Relaxed crystal structures

GdRuSiH (P4/nmm), relaxed in r2SCAN:
{"group": "P4/nmm", "origin": 2, "cell": {"a": 4.106, "c": 7.232}, "sites": [["Gd", "2c", 0.25, 0.25, 0.3378], ["Ru", "2a", 0.75, 0.25, 0], ["Si", "2c", 0.25, 0.25, 0.8402], ["H", "2b", 0.75, 0.25, 0.5]]}

GdRu4Si4 (P4/nmm), relaxed in r2SCAN:
{"group": "P4/nmm", "origin": 2, "cell": {"a": 4.124, "c": 15.58}, "sites": [["Gd", "2c", 0.25, 0.25, 0.1598], ["Ru", "2a", 0.75, 0.25, 0], ["Ru", "4f", 0.75, 0.25, 0.3154], ["Ru", "2b", 0.75, 0.25, 0.5], ["Si", "2c", 0.25, 0.25, 0.9274], ["Si", "2c", 0.25, 0.25, 0.7672], ["Si", "2c", 0.25, 0.25, 0.3982], ["Si", "2c", 0.25, 0.25, 0.5911]]}

GdVRu4Si3 (P4/nmm), relaxed in r2SCAN:
{"group": "P4/nmm", "origin": 2, "cell": {"a": 4.139, "c": 15.727}, "sites": [["Gd", "2c", 0.25, 0.25, 0.16], ["Ru", "2a", 0.75, 0.25, 0], ["Ru", "4f", 0.75, 0.25, 0.3137], ["Ru", "2b", 0.75, 0.25, 0.5], ["Si", "2c", 0.25, 0.25, 0.9283], ["Si", "2c", 0.25, 0.25, 0.7702], ["Si", "2c", 0.25, 0.25, 0.4003], ["V", "2c", 0.25, 0.25, 0.5946]]}

GdWRu4Si3 (P4/nmm), relaxed in r2SCAN:
{"group": "P4/nmm", "origin": 2, "cell": {"a": 4.172, "c": 15.957}, "sites": [["Gd", "2c", 0.25, 0.25, 0.1533], ["Ru", "2a", 0.75, 0.25, 0], ["Ru", "4f", 0.75, 0.25, 0.3089], ["Ru", "2b", 0.75, 0.25, 0.5], ["Si", "2c", 0.25, 0.25, 0.931], ["Si", "2c", 0.25, 0.25, 0.7765], ["Si", "2c", 0.25, 0.25, 0.3938], ["W", "2c", 0.25, 0.25, 0.5968]]}

Ru2WSi (Fm-3m), no spin, relaxed in r2SCAN:
{"group": "Fm-3m", "cell": {"a": 6.045}, "sites": [["W", "4a", 0, 0, 0], ["Si", "4b", 0.5, 0.5, 0.5], ["Ru", "8c", 0.25, 0.25, 0.25]]}

GdFe4Si4 (P4/nmm), relaxed in r2SCAN:
{"group": "P4/nmm", "origin": 2, "cell": {"a": 3.875, "c": 15.565}, "sites": [["Gd", "2c", 0.25, 0.25, 0.1722], ["Fe", "2a", 0.75, 0.25, 0], ["Fe", "4f", 0.75, 0.25, 0.3274], ["Fe", "2b", 0.75, 0.25, 0.5], ["Si", "2c", 0.25, 0.25, 0.9115], ["Si", "2c", 0.25, 0.25, 0.7525], ["Si", "2c", 0.25, 0.25, 0.4075], ["Si", "2c", 0.25, 0.25, 0.5863]]}

YFe4Si4 (P4/nmm), no spin, relaxed in r2SCAN:
{"group": "P4/nmm", "origin": 2, "cell": {"a": 3.89, "c": 15.05}, "sites": [["Y", "2c", 0.25, 0.25, 0.1622], ["Fe", "2a", 0.75, 0.25, 0], ["Fe", "4f", 0.75, 0.25, 0.3217], ["Fe", "2b", 0.75, 0.25, 0.5], ["Si", "2c", 0.25, 0.25, 0.9271], ["Si", "2c", 0.25, 0.25, 0.7592], ["Si", "2c", 0.25, 0.25, 0.4036], ["Si", "2c", 0.25, 0.25, 0.5885]]}

GdRu4Si3B (P4/nmm), relaxed in PBE:
{"group": "P4/nmm", "origin": 2, "cell": {"a": 4.093, "c": 15.088}, "sites": [["Gd", "2c", 0.25, 0.25, 0.1474], ["Ru", "2a", 0.75, 0.25, 0], ["Ru", "4f", 0.75, 0.25, 0.3062], ["Ru", "2b", 0.75, 0.25, 0.5], ["B", "2c", 0.25, 0.25, 0.9465], ["Si", "2c", 0.25, 0.25, 0.7846], ["Si", "2c", 0.25, 0.25, 0.3938], ["Si", "2c", 0.25, 0.25, 0.5965]]}

GdWRu4Si3 (P4/nmm), relaxed in r2SCAN:
{"group": "P4/nmm", "origin": 2, "cell": {"a": 4.109, "c": 16.32}, "sites": [["Gd", "2c", 0.25, 0.25, 0.2396], ["Ru", "4f", 0.75, 0.25, 0.0881], ["Ru", "4f", 0.75, 0.25, 0.3934], ["Si", "2c", 0.25, 0.25, 0.0096], ["Si", "2c", 0.25, 0.25, 0.8351], ["Si", "2c", 0.25, 0.25, 0.6828], ["W", "2c", 0.25, 0.25, 0.49]]}

GdRu5Si3B (P4/nmm), relaxed in r2SCAN:
{"group": "P4/nmm", "origin": 2, "cell": {"a": 4.106, "c": 16.867}, "sites": [["Gd", "2c", 0.25, 0.25, 0.2245], ["Ru", "4f", 0.75, 0.25, 0.085], ["Ru", "4f", 0.75, 0.25, 0.3868], ["Ru", "2c", 0.25, 0.25, 0.5011], ["Si", "2c", 0.25, 0.25, 0.0083], ["Si", "2c", 0.25, 0.25, 0.8394], ["Si", "2c", 0.25, 0.25, 0.6929], ["B", "2c", 0.25, 0.25, 0.3806]]}

YRu5Si3B (P4/nmm), no spin, relaxed in r2SCAN:
{"group": "P4/nmm", "origin": 2, "cell": {"a": 4.101, "c": 16.79}, "sites": [["Y", "2c", 0.25, 0.25, 0.2239], ["Ru", "4f", 0.75, 0.25, 0.0854], ["Ru", "4f", 0.75, 0.25, 0.3873], ["Ru", "2c", 0.25, 0.25, 0.5006], ["Si", "2c", 0.25, 0.25, 0.0082], ["Si", "2c", 0.25, 0.25, 0.8388], ["Si", "2c", 0.25, 0.25, 0.6935], ["B", "2c", 0.25, 0.25, 0.3797]]}

GdRu5Si3 (P4/nmm), relaxed in r2SCAN:
{"group": "P4/nmm", "origin": 2, "cell": {"a": 4.14, "c": 15.992}, "sites": [["Gd", "2c", 0.25, 0.25, 0.157], ["Ru", "2a", 0.75, 0.25, 0], ["Ru", "4f", 0.75, 0.25, 0.3068], ["Ru", "2b", 0.75, 0.25, 0.5], ["Si", "2c", 0.25, 0.25, 0.9296], ["Si", "2c", 0.25, 0.25, 0.774], ["Si", "2c", 0.25, 0.25, 0.3941], ["Ru", "2c", 0.25, 0.25, 0.5956]]}

GdTaRu4Si3 (P4/nmm), relaxed in r2SCAN:
{"group": "P4/nmm", "origin": 2, "cell": {"a": 4.206, "c": 15.895}, "sites": [["Gd", "2c", 0.25, 0.25, 0.1552], ["Ru", "2a", 0.75, 0.25, 0], ["Ru", "4f", 0.75, 0.25, 0.3062], ["Ru", "2b", 0.75, 0.25, 0.5], ["Si", "2c", 0.25, 0.25, 0.9315], ["Si", "2c", 0.25, 0.25, 0.7756], ["Si", "2c", 0.25, 0.25, 0.3926], ["Ta", "2c", 0.25, 0.25, 0.5965]]}

GdV2Ru4Si2 (P4/nmm), relaxed in r2SCAN:
{"group": "P4/nmm", "origin": 2, "cell": {"a": 4.163, "c": 15.834}, "sites": [["Gd", "2c", 0.25, 0.25, 0.1551], ["Ru", "2a", 0.75, 0.25, 0], ["Ru", "4f", 0.75, 0.25, 0.3119], ["Ru", "2b", 0.75, 0.25, 0.5], ["Si", "2c", 0.25, 0.25, 0.9298], ["Si", "2c", 0.25, 0.25, 0.7728], ["V", "2c", 0.25, 0.25, 0.4007], ["V", "2c", 0.25, 0.25, 0.5959]]}

GdRu4Si4 (P4/nmm), relaxed in PBE:
{"group": "P4/nmm", "origin": 2, "cell": {"a": 4.138, "c": 15.845}, "sites": [["Gd", "2c", 0.25, 0.25, 0.1651], ["Si", "2a", 0.75, 0.25, 0], ["Ru", "4f", 0.75, 0.25, 0.3166], ["Ru", "2b", 0.75, 0.25, 0.5], ["Ru", "2c", 0.25, 0.25, 0.9247], ["Si", "2c", 0.25, 0.25, 0.7701], ["Si", "2c", 0.25, 0.25, 0.3989], ["Si", "2c", 0.25, 0.25, 0.5918]]}

GdCrRu4Si3 (P4/nmm), relaxed in r2SCAN:
{"group": "P4/nmm", "origin": 2, "cell": {"a": 4.155, "c": 15.601}, "sites": [["Gd", "2c", 0.25, 0.25, 0.1594], ["Ru", "2a", 0.75, 0.25, 0], ["Ru", "4f", 0.75, 0.25, 0.3117], ["Ru", "2b", 0.75, 0.25, 0.5], ["Si", "2c", 0.25, 0.25, 0.9288], ["Si", "2c", 0.25, 0.25, 0.7663], ["Si", "2c", 0.25, 0.25, 0.3991], ["Cr", "2c", 0.25, 0.25, 0.5914]]}
